Relaxed point defects in In2ZnGeN4 (Pmn21)

Each is one defect in a periodic cell, named by the atoms that it adds and removes. Nearby atoms may have rearranged, and its site needn't be the most stable one. Unless it was free, the lattice is the bulk crystal's, which may come from another functional.

One N vacancy (Ge8In16N31Zn8, charge +3), relaxed in r2SCAN:
63
Lattice="6.744 5.8128 -5.4573 6.744 -5.8128 -5.4573 -6.744 5.8128 -5.4573" pbc="T T T"
N 6.735 5.052 -14.351
In 5.021 3.86 -13.647
In 8.423 3.926 -13.619
N 6.753 0.923 -11.778
N 3.376 6.566 -11.615
N 1.779 3.994 -11.476
N 4.962 3.967 -11.494
N 8.523 3.963 -11.473
N 1.785 9.788 -11.467
In 1.74 1.908 -11.338
In 5.083 1.892 -10.909
In 8.443 1.878 -10.919
Ge 3.39 4.838 -10.923
Zn 6.752 4.852 -10.898
In 1.693 7.7 -10.912
N 3.405 4.879 -9.052
N 3.353 -0.914 -9.03
N 10.126 -0.919 -9.036
N 6.722 -0.731 -8.888
N -0.032 5.072 -8.898
N 6.746 5.057 -8.891
N -1.63 1.883 -8.774
N 5.215 1.878 -8.759
N 8.341 1.866 -8.76
N -1.591 7.642 -8.77
N 1.58 7.666 -8.752
In 5.081 -1.9 -8.181
In 8.398 -1.829 -8.231
Zn 10.03 0.911 -8.178
Ge 6.787 0.996 -8.178
In 5.091 3.938 -8.161
In 8.422 3.938 -8.177
In -1.697 3.966 -8.154
Ge -0.011 6.826 -8.181
Zn 3.383 6.773 -8.192
Zn 3.759 0.741 -8.083
Ge -0.38 0.791 -8.055
In 1.697 4.29 -8.062
N -0.019 0.943 -6.291
N 6.752 0.931 -6.316
N 3.368 0.752 -6.157
N -3.322 6.559 -6.158
N 3.364 6.55 -6.169
N 4.948 -1.845 -6.025
N -1.801 3.97 -6.003
N 1.789 3.952 -5.991
N 4.964 3.96 -6.009
In 5.023 -3.922 -5.494
Ge 3.362 -0.997 -5.45
Zn 6.717 -0.906 -5.473
In 5.066 1.883 -5.461
Zn 6.746 4.88 -5.481
In -1.739 1.912 -5.42
In 1.712 1.872 -5.431
Ge -3.384 4.834 -5.444
Ge 3.403 4.838 -5.442
Zn -0.038 4.914 -5.444
N 3.366 -0.932 -3.589
N -1.594 1.85 -3.286
N 1.575 1.86 -3.252
Zn 3.397 0.892 -2.77
Ge -0.026 0.963 -2.75
N -0.028 0.913 -0.86

One N vacancy (Ge8In16N31Zn8, charge -3), loosely relaxed in r2SCAN:
63
Lattice="6.744 5.8128 -5.4573 6.744 -5.8128 -5.4573 -6.744 5.8128 -5.4573" pbc="T T T"
N 6.695 5.095 -14.345
In 5.077 3.914 -13.641
In 8.383 4.004 -13.644
N 6.745 0.931 -11.767
N 10.117 0.752 -11.605
N 3.344 6.571 -11.607
N 1.791 3.952 -11.492
N 4.937 3.955 -11.48
N 8.53 3.966 -11.478
N 1.783 9.782 -11.468
In 5.024 1.871 -10.932
In 8.444 1.882 -10.914
Ge 3.356 4.841 -10.905
Zn 0.029 4.877 -10.894
Zn 6.719 4.907 -10.92
In 1.691 7.706 -10.889
In 1.741 1.88 -10.679
N 3.383 4.96 -9.052
N 10.103 -0.976 -9.035
N 3.351 -0.822 -9.034
N 6.749 -0.755 -8.876
N 6.75 5.063 -8.876
N 8.334 1.848 -8.752
N -1.811 1.856 -8.755
N 5.279 1.876 -8.785
N 0.108 4.973 -8.846
N -1.541 7.61 -8.763
N 1.58 7.698 -8.728
Ge -0.08 1.135 -8.276
In 8.408 -1.932 -8.177
In 5.045 -1.842 -8.188
Zn 10.049 0.876 -8.176
Ge 6.783 0.974 -8.174
Zn 3.434 1.109 -8.235
In 1.837 3.599 -8.215
In -1.648 3.923 -8.188
In 5.05 3.945 -8.205
In 8.425 3.932 -8.18
Ge 0.045 6.732 -8.18
Zn 3.359 6.747 -8.178
N 6.784 -4.839 -6.298
N -0.053 0.911 -6.341
N 6.746 0.928 -6.299
N 3.363 0.752 -6.193
N -3.383 6.558 -6.201
N 4.957 -1.835 -6.027
N -1.799 3.971 -6.008
N 1.768 3.975 -6.015
N 4.952 3.974 -6.033
In 5.056 -3.927 -5.451
Ge 3.373 -0.976 -5.459
In 1.655 1.876 -5.512
In 5.032 1.889 -5.467
Ge 3.355 4.825 -5.451
Ge -3.377 4.855 -5.459
Zn 0.008 4.886 -5.468
Zn 6.733 4.932 -5.458
In -1.71 1.877 -5.447
N 3.381 -0.933 -3.591
N 1.58 1.828 -3.344
N -1.589 1.88 -3.275
Zn 3.36 0.922 -2.756
Ge 0.007 0.993 -2.711

One N vacancy (Ge8In16N31Zn8, charge +1), loosely relaxed in r2SCAN:
63
Lattice="6.744 5.8128 -5.4573 6.744 -5.8128 -5.4573 -6.744 5.8128 -5.4573" pbc="T T T"
N 6.745 5.045 -14.34
In 5.07 3.932 -13.629
In 8.42 3.932 -13.629
Zn 3.381 6.739 -13.643
N 6.745 0.952 -11.723
N 3.37 0.757 -11.609
N 10.12 0.757 -11.609
N 3.37 6.564 -11.608
N 1.782 3.955 -11.486
N 4.936 3.961 -11.467
N 8.554 3.961 -11.466
N 1.796 9.775 -11.479
In 1.693 1.866 -10.907
In 5.025 1.886 -10.886
In 8.465 1.886 -10.885
Ge 3.359 4.84 -10.903
Zn 6.745 4.892 -10.908
In 1.704 7.701 -10.922
N 3.359 -0.931 -9.045
N 10.131 -0.93 -9.045
N 3.296 4.864 -9.028
N 6.745 5.042 -8.873
N 6.745 -0.754 -8.847
N 1.572 7.629 -8.75
N -1.565 1.869 -8.743
N 1.568 1.868 -8.743
N 5.155 1.852 -8.733
N 8.334 1.852 -8.732
N -1.57 7.629 -8.75
In 5.052 -1.903 -8.22
In 8.438 -1.903 -8.22
Zn 3.365 0.924 -8.185
Ge 0.002 0.97 -8.178
Ge 6.745 0.993 -8.182
In 5.038 3.938 -8.183
In 8.452 3.938 -8.183
In -1.534 3.985 -8.205
In 1.537 3.984 -8.205
Zn 3.383 6.718 -8.183
Ge 0.001 6.836 -8.112
N 6.745 -4.882 -6.319
N 0.001 0.915 -6.313
N 6.745 0.934 -6.299
N 3.376 0.752 -6.151
N 4.965 -1.857 -6.029
N -1.773 3.98 -6.031
N 1.777 3.979 -6.031
N 4.951 3.962 -6.022
Zn 6.745 -0.98 -5.764
In -1.691 1.888 -5.484
In 1.694 1.887 -5.484
In 5.043 1.888 -5.464
Ge -3.368 4.834 -5.464
Ge 3.371 4.834 -5.464
Zn 6.746 4.891 -5.469
In 5.054 -3.946 -5.45
Ge 3.388 -0.973 -5.446
Zn 0.002 4.897 -5.422
N 3.45 -0.95 -3.57
N -1.586 1.833 -3.313
N 1.587 1.833 -3.312
Zn 3.362 0.905 -2.726
Ge 0.001 0.973 -2.733

One N vacancy (Ge8In16N31Zn8, charge -1), loosely relaxed in r2SCAN:
63
Lattice="6.744 5.8128 -5.4573 6.744 -5.8128 -5.4573 -6.744 5.8128 -5.4573" pbc="T T T"
N 6.742 5.037 -14.377
In 5.074 3.929 -13.674
In 8.411 3.93 -13.676
Zn 3.4 6.748 -13.654
N 6.743 0.948 -11.775
N 3.488 6.606 -11.598
N 1.816 4.006 -11.486
N 4.993 3.985 -11.49
N 8.495 3.986 -11.492
N 1.807 9.771 -11.471
In 1.709 1.892 -10.944
In 5.044 1.877 -10.907
In 8.443 1.878 -10.908
Ge 3.402 4.861 -10.912
In 1.749 7.686 -10.921
Zn 6.743 4.787 -10.837
N 3.377 -0.924 -9.041
N 10.109 -0.924 -9.04
N 3.377 4.885 -9.047
N 6.743 -0.734 -8.893
N -0.001 5.062 -8.881
N 6.743 5.061 -8.854
N -1.598 1.857 -8.808
N 1.585 1.853 -8.8
N -1.586 7.654 -8.76
N 1.584 7.655 -8.761
N 5.158 1.854 -8.742
N 8.325 1.854 -8.743
In 5.072 -1.875 -8.195
In 8.414 -1.873 -8.191
Zn 3.339 0.935 -8.195
Ge -0.01 0.971 -8.165
Ge 6.742 0.988 -8.174
In -1.68 3.917 -8.202
In 1.676 3.915 -8.199
In 5.055 3.934 -8.162
In 8.431 3.934 -8.163
Zn 3.37 6.73 -8.191
Ge -0.001 6.795 -8.192
N 6.742 -4.884 -6.298
N 6.744 0.955 -6.298
N -3.347 6.548 -6.156
N 3.344 6.547 -6.16
N 3.256 0.795 -6.139
N 4.927 -1.804 -6.033
N -1.772 3.934 -6.032
N 1.77 3.934 -6.03
N 4.935 3.958 -6.013
In 5.029 -3.918 -5.493
Ge 3.34 -0.95 -5.456
Zn 6.743 -0.907 -5.459
In -1.46 1.829 -5.451
In 4.995 1.874 -5.463
Ge -3.345 4.814 -5.452
Ge 3.343 4.814 -5.452
Zn -0.001 4.895 -5.477
Zn 6.742 4.887 -5.479
In 1.467 1.831 -5.44
N 3.364 -0.926 -3.59
N -1.6 1.852 -3.24
N 1.601 1.853 -3.232
Zn 3.373 0.917 -2.731
Ge 0 0.998 -2.701

One N vacancy (Ge8In16N31Zn8, charge +2, atomic moments summing to 0.6 μB), relaxed in r2SCAN:
63
Lattice="6.744 5.8128 -5.4573 6.744 -5.8128 -5.4573 -6.744 5.8128 -5.4573" pbc="T T T"
N 6.749 5.081 -14.357
In 5.045 3.907 -13.654
In 8.418 3.931 -13.625
N 6.748 0.926 -11.771
N 3.367 0.774 -11.579
N 3.373 6.57 -11.615
N 1.781 3.988 -11.467
N 4.963 3.98 -11.496
N 8.526 3.97 -11.473
N 1.786 9.79 -11.471
In 1.693 1.915 -11.009
In 5.068 1.899 -10.932
In 8.439 1.883 -10.918
Ge 3.386 4.843 -10.918
Zn 6.75 4.877 -10.907
In 1.693 7.705 -10.916
N 10.11 -0.935 -9.052
N 3.362 -0.919 -9.028
N 3.376 4.864 -9.047
N 6.744 -0.748 -8.887
N -0.018 5.055 -8.893
N 6.745 5.067 -8.883
N -1.655 1.877 -8.77
N 5.219 1.875 -8.773
N 8.343 1.865 -8.756
N 1.582 7.67 -8.755
N -1.576 7.651 -8.743
In 5.086 -1.908 -8.189
In 8.411 -1.876 -8.193
Zn 10.052 0.899 -8.185
Ge 6.786 0.984 -8.184
In 5.083 3.942 -8.171
In 8.421 3.943 -8.181
In -1.703 3.968 -8.171
In 1.668 3.991 -8.196
Zn 3.356 6.731 -8.188
Ge 0.012 6.796 -8.176
Zn 3.722 0.768 -8.098
Ge -0.224 0.915 -8.134
N 6.731 -4.87 -6.303
N -0.013 0.947 -6.315
N 6.746 0.939 -6.318
N 3.373 0.761 -6.159
N 3.357 6.556 -6.166
N 1.787 3.942 -6.052
N 4.943 -1.841 -6.028
N -1.803 3.979 -6.012
N 4.958 3.964 -6.016
In 5.014 -3.922 -5.492
Zn 6.717 -0.898 -5.47
Ge 3.375 4.83 -5.469
Zn -0.007 4.901 -5.466
Zn 6.741 4.893 -5.484
Ge 3.363 -0.982 -5.449
In -1.726 1.908 -5.438
In 1.704 1.879 -5.442
In 5.062 1.89 -5.441
Ge -3.383 4.841 -5.445
N 3.361 -0.905 -3.584
N -1.591 1.836 -3.289
N 1.578 1.856 -3.29
Zn 3.368 0.926 -2.727
Ge 0 0.98 -2.729

One Zn vacancy (Ge8In16N32Zn7, charge -2), relaxed in r2SCAN:
63
Lattice="6.744 5.8128 -5.4573 6.744 -5.8128 -5.4573 -6.744 5.8128 -5.4573" pbc="T T T"
N 6.747 5.07 -14.342
In 5.066 3.935 -13.653
In 8.427 3.935 -13.653
N 6.747 0.959 -11.735
N 3.401 6.556 -11.611
N 2.003 3.85 -11.517
N 5.043 3.986 -11.489
N 8.451 3.985 -11.489
N 1.807 9.742 -11.448
In 1.701 1.878 -10.914
In 5.031 1.902 -10.944
In 8.462 1.902 -10.943
Ge 3.436 4.809 -10.923
Zn 6.747 4.915 -10.897
In 1.677 7.606 -10.897
N 3.388 -0.936 -9.045
N 10.105 -0.936 -9.044
N 3.416 4.887 -9.046
N 6.746 -0.736 -8.9
N 6.746 5.055 -8.853
N 5.143 1.856 -8.793
N 8.351 1.856 -8.792
N 0.002 5.085 -8.816
N -1.581 1.846 -8.748
N 1.586 1.846 -8.749
N -1.585 7.664 -8.73
N 1.588 7.664 -8.73
In -1.656 3.963 -8.264
In 1.661 3.963 -8.265
Zn 3.376 0.914 -8.191
Zn 10.117 0.915 -8.19
Ge 0.003 0.989 -8.177
Ge 6.747 1.014 -8.203
Zn 3.394 6.733 -8.191
Ge 0.002 6.778 -8.153
In 5.093 -1.848 -8.118
In 8.401 -1.848 -8.118
In 5.072 3.91 -8.149
In 8.421 3.91 -8.149
N 6.746 1.086 -6.394
N 6.747 -4.894 -6.311
N 0.003 0.954 -6.306
N 3.348 0.743 -6.153
N -3.371 6.541 -6.162
N 3.377 6.541 -6.161
N 4.747 -1.963 -6.06
N -1.785 3.965 -6.059
N 1.791 3.966 -6.06
N 4.943 3.929 -5.99
In 5.048 -3.935 -5.456
Ge 3.314 -1.005 -5.466
In -1.695 1.909 -5.462
In 1.701 1.91 -5.463
Ge -3.356 4.817 -5.456
Ge 3.362 4.817 -5.456
Zn 0.003 4.899 -5.481
Zn 6.747 4.872 -5.463
In 5.071 1.793 -5.439
N 3.333 -0.927 -3.589
N -1.566 1.87 -3.3
N 1.57 1.87 -3.3
Zn 3.353 0.919 -2.734
Ge 0.002 0.986 -2.726

One Zn vacancy (Ge8In16N32Zn7, charge -1, atomic moments summing to 0.7 μB), loosely relaxed in r2SCAN:
63
Lattice="6.744 5.8128 -5.4573 6.744 -5.8128 -5.4573 -6.744 5.8128 -5.4573" pbc="T T T"
N 6.746 5.077 -14.344
In 5.073 3.931 -13.669
In 8.42 3.931 -13.668
N 6.747 0.949 -11.747
N 2.071 3.819 -11.55
N 3.398 6.568 -11.608
N 5.033 3.974 -11.497
N 8.458 3.974 -11.496
N 1.805 9.748 -11.447
In 1.701 1.847 -10.895
In 5.043 1.887 -10.938
In 8.451 1.887 -10.938
Ge 3.461 4.845 -10.899
Zn 6.746 4.925 -10.896
In 1.667 7.617 -10.897
N 3.381 -0.928 -9.042
N 10.112 -0.929 -9.042
N 3.414 4.886 -9.035
N 6.747 -0.733 -8.897
N 6.746 5.058 -8.86
N 5.145 1.854 -8.791
N 8.349 1.854 -8.791
N 0.002 5.076 -8.848
N -1.581 1.853 -8.742
N 1.587 1.853 -8.741
N -1.585 7.66 -8.73
N 1.589 7.661 -8.73
In 5.09 -1.846 -8.158
In 8.403 -1.847 -8.16
Zn 3.379 0.921 -8.188
Zn 10.115 0.921 -8.188
Ge 0.003 0.993 -8.172
Ge 6.747 1.018 -8.195
In -1.653 3.966 -8.245
In 1.658 3.967 -8.245
Zn 3.393 6.737 -8.191
Ge 0.003 6.77 -8.166
In 5.077 3.905 -8.144
In 8.416 3.906 -8.145
N 6.748 1.053 -6.384
N 6.746 -4.889 -6.311
N 0.002 0.951 -6.301
N 3.351 0.754 -6.15
N -3.369 6.547 -6.162
N 3.374 6.546 -6.162
N 4.677 -1.996 -6.093
N 4.945 3.934 -5.989
N -1.785 3.975 -6.049
N 1.79 3.973 -6.049
In -1.695 1.918 -5.461
In 1.7 1.917 -5.461
Ge -3.361 4.82 -5.455
Ge 3.366 4.819 -5.455
Zn 0.003 4.9 -5.481
Zn 6.747 4.871 -5.464
In 5.048 -3.965 -5.438
Ge 3.288 -0.97 -5.443
In 5.084 1.802 -5.44
N 3.335 -0.928 -3.578
N -1.569 1.871 -3.296
N 1.573 1.87 -3.296
Zn 3.355 0.922 -2.734
Ge 0.002 0.987 -2.728

One Ge vacancy (Ge7In16N32Zn8, charge -4), loosely relaxed in r2SCAN:
63
Lattice="6.744 5.8128 -5.4573 6.744 -5.8128 -5.4573 -6.744 5.8128 -5.4573" pbc="T T T"
N 6.746 4.939 -14.542
In 5.144 4.09 -13.626
In 8.348 4.09 -13.626
N 6.746 0.941 -11.751
N 3.312 6.558 -11.61
N 1.77 3.942 -11.483
N 8.576 3.95 -11.459
N 4.916 3.95 -11.459
N 1.86 9.741 -11.537
In 5.01 1.872 -10.937
In 8.482 1.872 -10.937
Ge 3.338 4.836 -10.905
In 1.654 1.823 -10.761
Zn 6.746 4.897 -10.849
In 1.702 7.717 -10.847
N 3.404 -0.952 -9.044
N 10.088 -0.952 -9.043
N 3.379 4.963 -9.047
N 0.002 5.104 -8.886
N 6.746 -0.765 -8.845
N 5.212 1.839 -8.785
N 8.279 1.839 -8.785
N 6.746 5.008 -8.798
N -1.921 1.983 -8.732
N 1.922 1.982 -8.731
N -1.595 7.699 -8.693
N 1.599 7.699 -8.692
In 5.066 -1.932 -8.183
In 8.425 -1.933 -8.183
Zn 3.446 0.924 -8.192
Zn 10.044 0.925 -8.191
Ge 6.746 0.978 -8.172
In -1.674 3.94 -8.196
In 1.678 3.94 -8.196
In 5.017 3.903 -8.221
In 8.475 3.903 -8.221
Ge 0.002 6.831 -8.167
Zn 3.405 6.776 -8.187
N 6.746 0.965 -6.292
N 3.436 0.745 -6.153
N 0.001 0.803 -6.24
N -3.398 6.548 -6.162
N 3.402 6.547 -6.162
N 4.889 3.928 -6.079
N 4.979 -1.871 -6.026
N -1.757 3.98 -6.013
N 1.762 3.979 -6.013
In -1.639 1.828 -5.616
In 1.643 1.827 -5.617
Zn 6.746 -0.916 -5.472
Ge -3.347 4.82 -5.456
Ge 3.351 4.82 -5.455
Zn 6.747 4.849 -5.54
Ge 3.411 -0.977 -5.448
In 5.045 1.905 -5.389
Zn 0.002 4.89 -5.435
In 5.093 -3.99 -5.305
N 3.369 -0.849 -3.59
N 1.578 1.843 -3.351
N -1.575 1.842 -3.35
Ge 0.002 0.981 -2.757
Zn 3.343 0.964 -2.73
N 0.002 0.936 -0.88

One Ge vacancy (Ge7In16N32Zn8, charge -3, atomic moments summing to 0.7 μB), loosely relaxed in r2SCAN:
63
Lattice="6.744 5.8128 -5.4573 6.744 -5.8128 -5.4573 -6.744 5.8128 -5.4573" pbc="T T T"
N 6.746 4.792 -14.536
In 5.057 4.041 -13.582
In 8.435 4.039 -13.582
N 6.746 0.955 -11.747
N 3.325 6.559 -11.606
N 1.765 3.966 -11.5
N 1.823 9.764 -11.509
N 4.912 3.95 -11.443
N 8.581 3.949 -11.442
In 5.008 1.866 -10.908
In 8.483 1.866 -10.908
Ge 3.328 4.839 -10.892
In 1.707 7.716 -10.866
In 1.679 1.862 -10.814
Zn 6.746 4.895 -10.841
N 3.407 -0.942 -9.047
N 10.085 -0.941 -9.048
N 3.362 4.954 -9.033
N 6.745 -0.748 -8.869
N 0.002 5.103 -8.875
N 5.207 1.846 -8.76
N 8.284 1.847 -8.759
N -1.891 1.944 -8.775
N 1.895 1.943 -8.776
N 6.745 5.014 -8.795
N -1.582 7.717 -8.707
N 1.586 7.716 -8.707
In 5.084 -1.917 -8.195
In 8.407 -1.916 -8.196
Zn 3.428 0.936 -8.192
Zn 10.063 0.937 -8.192
Ge 6.746 0.982 -8.162
In -1.663 3.902 -8.203
In 1.666 3.9 -8.204
In 5.015 3.914 -8.211
In 8.476 3.915 -8.211
Ge 0.002 6.83 -8.161
Zn 3.4 6.775 -8.194
N 6.746 -4.853 -6.337
N 6.746 0.968 -6.284
N 0.003 0.786 -6.25
N -3.386 6.547 -6.174
N 3.39 6.547 -6.174
N 3.423 0.746 -6.149
N 4.926 3.951 -6.051
N 4.984 -1.847 -6.041
N -1.767 3.97 -6.017
N 1.772 3.969 -6.018
In -1.634 1.824 -5.602
In 1.639 1.824 -5.6
Zn 6.747 4.911 -5.571
Zn 6.747 -0.908 -5.464
Ge -3.349 4.825 -5.461
Ge 3.353 4.825 -5.462
Zn 0.002 4.889 -5.455
In 5.07 -3.951 -5.356
Ge 3.42 -0.974 -5.436
In 5.041 1.903 -5.408
N 3.384 -0.858 -3.577
N -1.576 1.847 -3.341
N 1.579 1.847 -3.34
Ge 0.002 0.985 -2.757
Zn 3.347 0.964 -2.736

One In vacancy (Ge8In15N32Zn8, charge -3), loosely relaxed in r2SCAN:
63
Lattice="6.744 5.8128 -5.4573 6.744 -5.8128 -5.4573 -6.744 5.8128 -5.4573" pbc="T T T"
N 6.747 5.061 -14.345
In 5.063 3.946 -13.652
In 8.427 3.942 -13.665
N 6.713 0.985 -11.747
N 10.141 0.791 -11.568
N 3.391 6.606 -11.623
N 4.931 3.963 -11.492
N 8.541 3.963 -11.501
N 1.813 9.732 -11.467
N 1.764 4.069 -11.441
In 4.885 1.873 -10.943
In 8.44 1.891 -10.917
Ge 3.339 4.848 -10.937
Zn 6.723 4.859 -10.911
In 1.697 7.666 -10.909
Zn 0.089 10.799 -10.93
N 3.392 -0.954 -9.059
N 3.394 4.922 -9.051
N 10.085 -0.95 -9.033
N 6.776 -0.765 -8.872
N 6.747 5.029 -8.897
N -0.028 5.089 -8.885
N -1.565 1.847 -8.762
N 8.325 1.85 -8.755
N 5.162 1.852 -8.771
N -1.587 7.678 -8.755
N 1.575 7.659 -8.739
N 1.621 1.84 -8.389
In 1.671 3.904 -8.335
In 5.089 -1.884 -8.194
Zn 3.362 0.91 -8.236
Zn 10.126 0.909 -8.202
Ge 0.024 0.986 -8.162
Ge 6.74 0.977 -8.197
In -1.672 3.926 -8.169
In 5.062 3.937 -8.174
In 8.414 3.928 -8.163
Ge -0.022 6.806 -8.158
In 8.427 -1.979 -8.075
Zn 3.391 6.736 -8.149
N -0.064 0.86 -6.282
N 6.722 0.974 -6.326
N -3.372 6.502 -6.231
N 3.4 0.727 -6.149
N 1.785 4.032 -6.091
N 4.96 -1.849 -6.03
N -1.753 3.94 -6.011
N 4.936 3.967 -6.012
In 1.679 1.91 -5.637
In 5.191 -3.938 -5.481
Ge 3.382 -0.992 -5.454
Zn 6.761 -0.914 -5.481
Ge 3.352 4.849 -5.453
Ge -3.361 4.864 -5.488
Zn 0.02 4.916 -5.467
In -1.689 1.879 -5.431
In 5.028 1.893 -5.449
N 3.369 -0.969 -3.589
N 1.559 1.837 -3.428
N -1.585 1.85 -3.288
Zn 3.289 0.914 -2.72
Ge 0.022 0.967 -2.711
N 0.027 0.898 -0.905

One In vacancy (Ge8In15N32Zn8, charge -2, atomic moments summing to 0.7 μB), loosely relaxed in r2SCAN:
63
Lattice="6.744 5.8128 -5.4573 6.744 -5.8128 -5.4573 -6.744 5.8128 -5.4573" pbc="T T T"
N 6.744 5.061 -14.339
In 8.418 3.94 -13.648
In 5.06 3.95 -13.645
N 6.691 0.982 -11.743
N 10.168 0.798 -11.575
N 3.391 6.611 -11.618
N 4.929 3.969 -11.486
N 8.54 3.961 -11.489
N 1.794 9.724 -11.469
N 1.765 4.055 -11.448
In 4.891 1.897 -10.928
In 8.442 1.885 -10.921
Ge 3.331 4.851 -10.937
Zn 6.725 4.866 -10.911
In 1.69 7.654 -10.902
Zn 0.063 10.746 -10.915
N 3.382 -0.954 -9.052
N 3.392 4.924 -9.053
N 10.093 -0.941 -9.037
N 6.77 -0.763 -8.877
N 6.749 5.029 -8.891
N -0.026 5.089 -8.886
N -1.56 1.846 -8.759
N 5.155 1.848 -8.771
N 8.324 1.843 -8.762
N -1.597 7.677 -8.747
N 1.571 7.659 -8.73
N 1.622 1.838 -8.4
In 1.673 3.906 -8.335
In 5.089 -1.874 -8.186
Zn 3.361 0.91 -8.221
Zn 10.125 0.912 -8.198
Ge 0.027 0.985 -8.156
Ge 6.739 0.976 -8.198
In -1.666 3.923 -8.178
In 5.056 3.933 -8.184
In 8.414 3.914 -8.171
Zn 3.389 6.734 -8.156
Ge -0.027 6.804 -8.161
In 8.43 -1.951 -8.086
N -0.065 0.874 -6.274
N 6.719 0.972 -6.328
N -3.369 6.478 -6.26
N 3.401 0.728 -6.142
N 1.793 4.042 -6.092
N 4.965 -1.848 -6.026
N -1.769 3.967 -6.014
N 4.948 3.976 -6.017
In 1.685 1.919 -5.648
In 5.197 -3.919 -5.464
Zn 6.769 -0.911 -5.482
Ge -3.389 4.818 -5.465
Zn 0.025 4.918 -5.462
Ge 3.362 4.854 -5.452
Ge 3.382 -0.992 -5.448
In -1.694 1.887 -5.427
In 5.032 1.893 -5.45
N 3.369 -0.966 -3.581
N 1.576 1.85 -3.426
N -1.571 1.853 -3.272
Zn 3.297 0.923 -2.768
Ge 0.044 0.971 -2.758
N 0.036 0.858 -0.918

One interstitial N atom (Ge8In16N33Zn8, charge +1, atomic moments summing to 1.5 μB), loosely relaxed in r2SCAN:
65
Lattice="6.744 5.8128 -5.4573 6.744 -5.8128 -5.4573 -6.744 5.8128 -5.4573" pbc="T T T"
N 6.654 4.99 -14.365
In 4.991 3.862 -13.637
In 8.382 3.945 -13.649
N 6.713 0.934 -11.783
N 3.342 6.57 -11.632
N 1.768 3.984 -11.532
N 4.925 3.954 -11.485
N 8.515 3.962 -11.495
N 1.759 9.778 -11.484
In 1.663 1.891 -11.232
In 5.023 1.877 -10.91
In 8.414 1.88 -10.936
Ge 3.351 4.842 -10.94
Zn 6.725 4.877 -10.943
In 1.676 7.696 -10.911
N 1.129 1.796 -9.087
N 3.399 4.956 -9.077
N 3.35 -0.94 -9.046
N 10.095 -0.936 -9.046
N 6.705 -0.746 -8.89
N 6.721 5.035 -8.929
N -0.036 5.068 -8.898
N -1.746 1.828 -8.779
N 8.317 1.85 -8.775
N 5.225 1.858 -8.765
N -1.629 7.633 -8.771
N 1.544 7.669 -8.753
N 2.192 2.126 -8.434
In 8.379 -1.878 -8.262
In 5.059 -1.906 -8.192
Ge -0.296 0.853 -8.187
Zn 10.016 0.906 -8.195
Ge 6.771 0.979 -8.182
In -1.696 3.912 -8.194
In 5.042 3.929 -8.209
In 8.391 3.922 -8.193
Ge -0.048 6.811 -8.19
Zn 3.377 6.794 -8.216
Zn 3.674 0.785 -8.112
In 1.711 4.264 -8.074
N -0.042 0.928 -6.363
N 6.736 0.926 -6.315
N -3.378 6.553 -6.18
N 3.335 6.554 -6.187
N 3.384 0.721 -6.129
N 4.941 -1.866 -6.03
N -1.818 3.969 -6.035
N 1.746 3.991 -5.969
N 4.916 3.952 -6.049
In 5.007 -3.946 -5.492
Zn 6.728 -0.927 -5.481
In -1.738 1.891 -5.482
In 1.688 1.872 -5.529
In 5.046 1.884 -5.465
Ge -3.404 4.829 -5.464
Zn -0.061 4.913 -5.45
Zn 6.707 4.877 -5.497
Ge 3.357 -1.009 -5.446
Ge 3.364 4.839 -5.446
N 3.351 -0.963 -3.586
N 1.549 1.83 -3.33
N -1.603 1.856 -3.338
Ge -0.045 0.949 -2.794
Zn 3.352 0.881 -2.784
N -0.073 0.893 -0.926

One interstitial N atom (Ge8In16N33Zn8, charge +3), loosely relaxed in r2SCAN:
65
Lattice="6.744 5.8128 -5.4573 6.744 -5.8128 -5.4573 -6.744 5.8128 -5.4573" pbc="T T T"
N 6.762 5.07 -14.333
In 5.091 3.928 -13.635
In 8.425 3.925 -13.626
Zn 3.382 6.723 -13.635
N 6.763 0.955 -11.753
N 1.148 4.022 -11.766
N 10.135 0.769 -11.587
N 3.424 6.577 -11.579
N 5.065 3.948 -11.457
N 8.531 3.94 -11.469
N 1.817 9.76 -11.449
N 2.118 3.705 -11.262
In 5.07 1.86 -10.871
In 8.455 1.875 -10.873
Zn 6.858 4.881 -10.873
In 1.714 7.682 -10.87
In 1.691 1.331 -10.69
Ge 3.84 5.049 -10.714
N 3.376 -0.937 -9.033
N 10.151 -0.924 -9.032
N 3.431 4.898 -8.957
N 6.67 -0.719 -8.911
N 6.761 5.047 -8.859
N 0.019 5.065 -8.853
In 8.347 -1.921 -8.777
N -1.583 1.838 -8.724
N 1.593 1.842 -8.66
N 5.181 1.844 -8.72
N 8.351 1.83 -8.706
N -1.569 7.663 -8.714
N 1.608 7.656 -8.726
Ge 6.765 0.987 -8.161
In -1.68 3.91 -8.184
In 8.44 3.917 -8.152
Zn -3.353 6.724 -8.181
Ge 0.024 6.816 -8.152
In 5.055 -1.888 -8.142
Zn 3.454 0.887 -8.143
Ge -0.033 0.965 -8.133
In 1.685 3.939 -8.139
In 5.139 3.891 -8.118
Zn 3.384 6.789 -8.128
N -0.009 0.896 -6.279
N 6.755 0.941 -6.282
N -3.307 6.514 -6.151
N 3.425 0.714 -6.141
N 4.895 -1.876 -5.997
N 4.979 3.949 -5.994
N -1.751 3.955 -6.036
N 1.816 3.952 -5.944
In 1.734 1.792 -5.525
Zn -0.052 4.947 -5.519
Ge 3.434 4.863 -5.461
In 5.066 -3.94 -5.422
Ge 3.331 -1.006 -5.42
In -1.617 1.948 -5.411
In 5.033 1.907 -5.408
Ge -3.317 4.764 -5.435
Zn 6.726 4.815 -5.442
Zn 6.315 -0.707 -5.309
N 3.377 -0.935 -3.56
N 1.603 1.799 -3.319
N -1.56 1.85 -3.263
Ge 0.015 0.965 -2.711
N -0.017 0.894 -0.844
